Relaxed structures: Immm K2PtS2(001) on I-42d CuInS2(101)

4 cells of K2PtS2(001) on 3 of CuInS2(101), with [010] along [11-1]; the film is strained by +4.4% and −4.0% in the plane and +0.3% along its normal. The learned potential PET-MAD placed the film on the substrate, for up to three pairs of terminations. DFT then relaxed up to 6 Å on each side of the interface, with the rest of the substrate held and the rest of the film rigid, and the same atoms of each slab alone.

The interface (30 Cu, 30 In, 40 K, 20 Pt and 100 S atoms), relaxed in r2SCAN+rVV10:
220
Lattice="-2.7485 6.1944 0 -13.7427 -6.1944 0 0 0 61.44" pbc="T T F"
S -12.39 -0.529 6.746
S -6.893 -0.529 6.746
S -1.396 -0.528 6.746
S -14.881 -2.906 7.947
S -9.383 -2.906 7.947
S -6.635 3.288 7.947
In -13.353 1.217 8.03
In -7.856 1.217 8.03
In -2.358 1.217 8.03
In -10.977 -1.175 8.611
In -5.48 -1.175 8.611
In -2.731 5.019 8.611
S -12.477 -5.368 9.528
S -9.729 0.827 9.528
S -4.232 0.827 9.528
Cu -13.845 -3.522 9.886
Cu -8.348 -3.522 9.886
Cu -5.6 2.672 9.886
S -12.506 -1.733 10.53
S -7.009 -1.733 10.53
S -4.26 4.461 10.53
Cu -13.725 0.115 11.133
Cu -8.227 0.115 11.133
Cu -2.73 0.115 11.133
S -9.634 -4.272 11.642
S -6.885 1.922 11.642
S -1.388 1.922 11.642
In -10.994 -2.343 12.39
In -5.497 -2.343 12.39
In -2.749 3.852 12.39
S -14.957 -0.489 13.006
S -9.46 -0.489 13.006
S -3.963 -0.489 13.006
In -13.743 -4.83 13.622
In -10.994 1.364 13.622
In -5.497 1.364 13.622
S -12.368 -2.906 14.38
S -6.871 -2.906 14.38
S -4.123 3.289 14.38
Cu -13.743 -1.123 14.853
Cu -8.246 -1.123 14.853
Cu -2.748 -1.123 14.853
S -12.528 0.73 15.469
S -7.031 0.73 15.469
S -1.534 0.73 15.469
Cu -10.994 -3.611 16.085
Cu -8.246 2.584 16.085
Cu -2.749 2.584 16.085
S -15.117 -1.828 16.558
S -9.62 -1.828 16.558
S -4.123 -1.828 16.558
In -13.743 -6.098 17.316
In -10.994 0.097 17.316
In -5.497 0.096 17.316
S -12.209 -4.244 17.932
S -9.46 1.95 17.932
S -3.963 1.95 17.932
In -13.743 -2.391 18.548
In -8.246 -2.391 18.548
In -5.497 3.803 18.548
S -12.368 -0.467 19.307
S -6.871 -0.467 19.307
S -1.374 -0.467 19.307
Cu -10.994 -4.878 19.78
Cu -8.246 1.316 19.78
Cu -2.749 1.316 19.78
S -9.78 -3.025 20.395
S -7.031 3.17 20.395
S -1.534 3.17 20.395
Cu -10.994 -1.171 21.011
Cu -5.497 -1.171 21.011
Cu -2.749 5.023 21.011
S -15.117 0.611 21.484
S -9.62 0.611 21.484
S -4.123 0.611 21.484
In -13.743 -3.659 22.243
In -8.246 -3.659 22.243
In -5.497 2.536 22.243
S -12.209 -1.805 22.858
S -6.712 -1.805 22.858
S -3.963 4.389 22.858
In -13.743 0.048 23.474
In -8.246 0.048 23.474
In -2.749 0.048 23.474
S -9.62 -4.222 24.233
S -6.871 1.973 24.233
S -1.374 1.973 24.233
Cu -10.994 -2.439 24.706
Cu -5.497 -2.439 24.706
Cu -2.749 3.755 24.706
S -15.277 -0.586 25.322
S -9.78 -0.586 25.322
S -4.282 -0.586 25.322
Cu -13.766 -4.948 25.937
Cu -10.975 1.282 25.914
Cu -5.474 1.293 25.922
S -12.392 -3.152 26.365
S -9.578 3.029 26.427
S -4.099 3.062 26.447
In -8.188 -1.214 27.106
In -13.775 -1.258 27.166
In -2.762 -1.228 27.169
S -12.231 0.629 27.742
S -6.71 0.68 27.788
S -1.282 0.694 27.787
In -11.021 -3.692 28.342
In -8.333 2.453 28.526
In -2.873 2.483 28.555
S -9.666 -1.705 29.105
Cu -13.378 -5.748 29.224
S -15.236 -1.669 29.19
S -4.216 -1.706 29.22
Cu -10.692 0.4 29.299
Cu -5.166 0.478 29.355
Cu -8.209 -3.067 29.891
Cu -13.689 -2.844 30.072
Cu -5.527 3.147 30.086
S -12.189 -4.311 30.415
S -9.513 1.734 30.592
S -3.982 1.807 30.66
K -10.017 -3.847 32.747
K -3.159 -0.676 32.703
K -6.577 -2.195 32.805
K -13.477 -5.435 32.911
S -12.51 -2.842 34.435
Pt -14.832 -2.277 34.415
S -9.077 -1.291 34.415
Pt -11.395 -0.725 34.419
S -13.712 -0.162 34.439
S -5.638 0.26 34.42
Pt -7.961 0.827 34.404
S -10.279 1.393 34.428
S -2.209 1.801 34.447
Pt -4.528 2.371 34.414
S -6.845 2.949 34.38
S -3.419 4.478 34.422
K -10.02 -3.821 36.232
K -6.585 -2.276 36.239
K -3.154 -0.731 36.227
K -13.457 -5.371 36.263
K -13.113 -1.501 37.295
K -9.678 0.046 37.287
K -6.247 1.601 37.278
K -2.811 3.145 37.293
Pt -11.741 -4.599 39.091
S -14.067 -4.017 39.092
Pt -8.305 -3.05 39.091
S -10.631 -2.468 39.092
Pt -4.87 -1.502 39.091
S -7.196 -0.92 39.092
S -15.6 -0.534 39.093
Pt -1.434 0.047 39.091
S -3.76 0.629 39.092
S -12.164 1.014 39.093
S -8.729 2.563 39.093
S -5.293 4.112 39.093
K -13.115 -1.501 40.888
K -9.68 0.048 40.888
K -6.244 1.596 40.888
K -2.808 3.145 40.888
K -13.458 -5.372 41.963
K -10.023 -3.823 41.963
K -6.587 -2.275 41.963
K -3.151 -0.726 41.963
S -12.508 -2.857 43.759
Pt -14.833 -2.276 43.758
S -9.072 -1.309 43.759
Pt -11.397 -0.728 43.758
S -13.723 -0.145 43.758
S -5.637 0.24 43.759
Pt -7.962 0.821 43.758
S -10.288 1.403 43.758
S -2.201 1.789 43.759
Pt -4.526 2.37 43.758
S -6.852 2.952 43.758
S -3.416 4.5 43.758
K -13.459 -5.372 45.555
K -10.023 -3.824 45.555
K -6.588 -2.275 45.555
K -3.152 -0.727 45.555
K -13.115 -1.5 46.63
K -9.679 0.048 46.63
K -6.243 1.597 46.63
K -2.808 3.146 46.63
Pt -11.741 -4.599 48.425
S -14.067 -4.017 48.425
Pt -8.305 -3.05 48.425
S -10.631 -2.468 48.425
Pt -4.87 -1.502 48.425
S -7.196 -0.92 48.425
S -15.6 -0.534 48.426
Pt -1.434 0.047 48.425
S -3.76 0.629 48.425
S -12.164 1.014 48.426
S -8.729 2.563 48.426
S -5.293 4.112 48.426
K -13.114 -1.501 50.239
K -9.679 0.048 50.239
K -6.243 1.597 50.239
K -2.807 3.145 50.239
K -13.462 -5.37 51.256
K -10.027 -3.821 51.256
K -6.591 -2.273 51.256
K -3.155 -0.724 51.256
S -12.514 -2.849 53.13
Pt -14.837 -2.277 53.129
S -9.079 -1.301 53.13
Pt -11.401 -0.729 53.129
S -13.726 -0.151 53.129
S -5.643 0.248 53.13
Pt -7.966 0.82 53.129
S -10.29 1.397 53.129
S -2.208 1.796 53.13
Pt -4.53 2.369 53.129
S -6.854 2.946 53.129
S -3.419 4.494 53.129
K -13.459 -5.368 54.669
K -10.023 -3.819 54.669
K -6.587 -2.271 54.669
K -3.152 -0.722 54.669

The strained slab of Immm K2PtS2(001) alone (40 K, 20 Pt and 40 S atoms), relaxed in r2SCAN+rVV10:
100
Lattice="-2.7485 6.1944 0 -13.7427 -6.1944 0 0 0 35.84" pbc="T T F"
K -13.463 -5.376 7.035
K -10.028 -3.827 7.033
K -6.592 -2.28 7.034
K -3.156 -0.731 7.034
Pt -14.837 -2.28 8.543
Pt -11.402 -0.731 8.543
Pt -7.966 0.818 8.543
Pt -4.531 2.366 8.543
S -12.514 -2.854 8.555
S -9.079 -1.305 8.554
S -13.724 -0.157 8.554
S -5.643 0.244 8.554
S -10.289 1.391 8.553
S -2.208 1.792 8.555
S -6.853 2.941 8.554
S -3.417 4.489 8.554
K -13.462 -5.377 10.415
K -10.026 -3.828 10.416
K -6.591 -2.28 10.415
K -3.155 -0.732 10.415
K -13.119 -1.507 11.425
K -9.684 0.042 11.425
K -6.248 1.59 11.425
K -2.812 3.139 11.425
Pt -11.745 -4.605 13.247
S -14.071 -4.023 13.247
Pt -8.309 -3.057 13.247
S -10.635 -2.475 13.247
Pt -4.873 -1.508 13.247
S -7.199 -0.926 13.247
S -15.604 -0.541 13.248
Pt -1.438 0.04 13.247
S -3.764 0.622 13.247
S -12.168 1.008 13.248
S -8.732 2.556 13.248
S -5.297 4.105 13.248
K -13.119 -1.508 15.044
K -9.683 0.041 15.044
K -6.248 1.59 15.044
K -2.812 3.138 15.044
K -13.462 -5.378 16.119
K -10.026 -3.83 16.119
K -6.591 -2.281 16.119
K -3.155 -0.732 16.119
S -12.512 -2.864 17.915
Pt -14.837 -2.283 17.914
S -9.076 -1.315 17.915
Pt -11.401 -0.734 17.914
S -13.727 -0.152 17.914
S -5.64 0.234 17.915
Pt -7.966 0.815 17.914
S -10.292 1.397 17.914
S -2.205 1.782 17.915
Pt -4.53 2.363 17.914
S -6.856 2.945 17.914
S -3.42 4.494 17.914
K -13.463 -5.379 19.711
K -10.027 -3.83 19.711
K -6.591 -2.282 19.711
K -3.156 -0.733 19.711
K -13.119 -1.507 20.786
K -9.683 0.042 20.786
K -6.247 1.591 20.786
K -2.812 3.139 20.786
Pt -11.745 -4.605 22.581
S -14.071 -4.023 22.581
Pt -8.309 -3.057 22.581
S -10.635 -2.475 22.581
Pt -4.873 -1.508 22.581
S -7.199 -0.926 22.581
S -15.604 -0.541 22.582
Pt -1.438 0.04 22.581
S -3.764 0.622 22.581
S -12.168 1.008 22.582
S -8.732 2.556 22.582
S -5.297 4.105 22.582
K -13.118 -1.507 24.395
K -9.683 0.042 24.395
K -6.247 1.59 24.395
K -2.811 3.139 24.395
K -13.466 -5.376 25.412
K -10.03 -3.828 25.412
K -6.595 -2.279 25.412
K -3.159 -0.731 25.412
S -12.518 -2.856 27.286
Pt -14.841 -2.284 27.284
S -9.083 -1.307 27.286
Pt -11.405 -0.735 27.284
S -13.73 -0.158 27.285
S -5.647 0.241 27.286
Pt -7.969 0.814 27.284
S -10.294 1.391 27.285
S -2.211 1.79 27.286
Pt -4.534 2.362 27.284
S -6.858 2.939 27.285
S -3.423 4.488 27.285
K -13.463 -5.374 28.824
K -10.027 -3.826 28.824
K -6.591 -2.277 28.824
K -3.155 -0.729 28.824

The interface (30 Cu, 30 In, 40 K, 20 Pt and 100 S atoms), relaxed in r2SCAN+rVV10:
220
Lattice="-2.7485 6.1944 0 -13.7427 -6.1944 0 0 0 61.44" pbc="T T F"
S -12.278 -4.136 6.792
S -9.529 2.058 6.792
S -4.032 2.058 6.792
Cu -13.749 -5.532 7.429
Cu -11 0.662 7.429
Cu -5.503 0.662 7.429
Cu -13.433 -2.775 8.08
Cu -7.936 -2.775 8.08
Cu -5.187 3.42 8.08
S -12.501 -0.626 8.259
S -7.004 -0.626 8.259
S -1.507 -0.626 8.259
In -11.098 -4.754 8.84
In -8.35 1.441 8.84
In -2.853 1.441 8.84
S -15.016 -2.957 9.623
S -9.519 -2.957 9.623
S -6.77 3.237 9.623
In -10.993 -1.04 10.208
In -5.496 -1.04 10.208
In -2.747 5.154 10.208
S -12.349 -5.336 10.947
S -9.6 0.859 10.947
S -4.103 0.859 10.947
Cu -13.73 -3.565 11.43
Cu -8.233 -3.566 11.43
Cu -5.484 2.629 11.43
S -12.528 -1.709 12.042
S -7.031 -1.709 12.042
S -4.282 4.486 12.042
Cu -13.743 0.145 12.658
Cu -8.246 0.145 12.658
Cu -2.749 0.145 12.658
S -9.62 -4.267 13.13
S -6.871 1.927 13.13
S -1.374 1.927 13.13
In -10.994 -2.343 13.889
In -5.497 -2.343 13.889
In -2.749 3.852 13.889
S -14.957 -0.489 14.505
S -9.46 -0.489 14.505
S -3.963 -0.489 14.505
In -13.743 -4.83 15.121
In -10.994 1.364 15.121
In -5.497 1.364 15.121
S -12.368 -2.906 15.879
S -6.871 -2.906 15.879
S -4.123 3.289 15.879
Cu -13.743 -1.123 16.352
Cu -8.246 -1.123 16.352
Cu -2.748 -1.123 16.352
S -12.528 0.73 16.968
S -7.031 0.73 16.968
S -1.534 0.73 16.968
Cu -10.994 -3.611 17.584
Cu -8.246 2.584 17.584
Cu -2.749 2.584 17.584
S -15.117 -1.828 18.057
S -9.62 -1.828 18.057
S -4.123 -1.828 18.057
In -13.743 -6.098 18.815
In -10.994 0.097 18.815
In -5.497 0.096 18.815
S -12.209 -4.244 19.431
S -9.46 1.95 19.431
S -3.963 1.95 19.431
In -13.743 -2.391 20.047
In -8.246 -2.391 20.047
In -5.497 3.803 20.047
S -12.368 -0.467 20.806
S -6.871 -0.467 20.806
S -1.374 -0.467 20.806
Cu -10.994 -4.878 21.279
Cu -8.246 1.316 21.279
Cu -2.749 1.316 21.279
S -9.78 -3.025 21.894
S -7.031 3.17 21.894
S -1.534 3.17 21.894
Cu -10.994 -1.171 22.51
Cu -5.497 -1.171 22.51
Cu -2.749 5.023 22.51
S -15.117 0.611 22.983
S -9.62 0.611 22.983
S -4.123 0.611 22.983
In -13.743 -3.659 23.742
In -8.246 -3.659 23.742
In -5.497 2.536 23.742
S -12.209 -1.805 24.357
S -6.712 -1.805 24.357
S -3.963 4.389 24.357
In -13.743 0.048 24.973
In -8.246 0.048 24.973
In -2.749 0.048 24.973
S -9.638 -4.213 25.727
S -1.408 1.99 25.719
S -6.852 1.964 25.752
Cu -5.45 -2.392 26.238
Cu -11.009 -2.415 26.263
Cu -2.759 3.782 26.253
S -9.757 -0.563 26.841
S -15.311 -0.525 26.83
S -4.244 -0.524 26.835
Cu -13.913 -4.971 27.518
Cu -11.136 1.187 27.518
Cu -5.449 1.386 27.543
S -12.606 -3.066 27.779
S -9.735 3.016 27.803
S -4.046 3.125 28.012
In -2.53 -1.016 28.637
In -8.125 -1.109 28.673
In -13.958 -1.183 28.831
In -10.597 -3.416 29.039
In -7.625 2.638 28.964
S -12.296 0.632 29.411
S -6.523 0.555 29.441
S -1.197 0.802 29.505
S -4.172 -1.76 30.347
S -9.631 -1.746 30.491
In -2.96 2.575 30.461
S -14.921 -1.843 30.905
K -13.057 -5.236 32.298
K -6.303 -1.895 32.533
K -9.435 -4.01 32.585
K -2.588 -0.63 32.624
S -1.748 1.97 34.243
S -12.021 -2.694 34.288
Pt -14.352 -2.141 34.336
S -5.157 0.429 34.33
Pt -4.06 2.545 34.297
S -8.633 -1.138 34.388
Pt -10.934 -0.569 34.364
S -13.264 -0.037 34.408
Pt -7.484 0.968 34.367
S -9.788 1.548 34.387
S -6.393 3.087 34.372
S -2.919 4.655 34.384
K -12.998 -5.186 36.084
K -9.56 -3.663 36.127
K -6.117 -2.1 36.123
K -2.681 -0.564 36.13
K -12.64 -1.352 37.215
K -9.211 0.218 37.233
K -5.769 1.764 37.213
K -2.33 3.31 37.201
Pt -11.268 -4.43 38.996
S -13.594 -3.848 38.996
Pt -7.833 -2.881 38.996
S -10.159 -2.299 38.996
Pt -4.397 -1.333 38.996
S -6.723 -0.75 38.996
S -15.127 -0.365 38.997
Pt -0.961 0.216 38.996
S -3.287 0.798 38.996
S -11.692 1.183 38.997
S -8.256 2.732 38.997
S -4.82 4.281 38.997
K -12.643 -1.332 40.793
K -9.207 0.217 40.793
K -5.771 1.765 40.793
K -2.336 3.314 40.793
K -12.986 -5.203 41.868
K -9.55 -3.654 41.868
K -6.114 -2.105 41.868
K -2.679 -0.557 41.868
S -12.035 -2.688 43.664
Pt -14.36 -2.107 43.663
S -8.6 -1.14 43.664
Pt -10.925 -0.558 43.663
S -13.251 0.024 43.663
S -5.164 0.409 43.664
Pt -7.489 0.99 43.663
S -9.815 1.572 43.663
S -1.728 1.958 43.664
Pt -4.053 2.539 43.663
S -6.379 3.121 43.663
S -2.944 4.67 43.663
K -12.986 -5.204 45.46
K -9.55 -3.655 45.46
K -6.115 -2.106 45.46
K -2.679 -0.558 45.46
K -12.642 -1.331 46.534
K -9.206 0.217 46.534
K -5.771 1.766 46.534
K -2.335 3.315 46.534
Pt -11.268 -4.43 48.329
S -13.594 -3.848 48.33
Pt -7.833 -2.881 48.329
S -10.159 -2.299 48.33
Pt -4.397 -1.333 48.329
S -6.723 -0.75 48.33
S -15.127 -0.365 48.331
Pt -0.961 0.216 48.329
S -3.287 0.798 48.33
S -11.692 1.183 48.331
S -8.256 2.732 48.331
S -4.82 4.281 48.331
K -12.642 -1.332 50.143
K -9.206 0.217 50.143
K -5.77 1.766 50.143
K -2.335 3.314 50.143
K -12.99 -5.201 51.161
K -9.554 -3.652 51.161
K -6.118 -2.104 51.161
K -2.683 -0.555 51.161
S -12.042 -2.68 53.035
Pt -14.364 -2.108 53.033
S -8.606 -1.132 53.035
Pt -10.929 -0.56 53.033
S -13.253 0.018 53.033
S -5.17 0.417 53.035
Pt -7.493 0.989 53.033
S -9.817 1.566 53.033
S -1.735 1.966 53.035
Pt -4.057 2.538 53.033
S -6.382 3.115 53.033
S -2.946 4.663 53.033
K -12.986 -5.199 54.573
K -9.55 -3.65 54.573
K -6.115 -2.102 54.573
K -2.679 -0.553 54.573
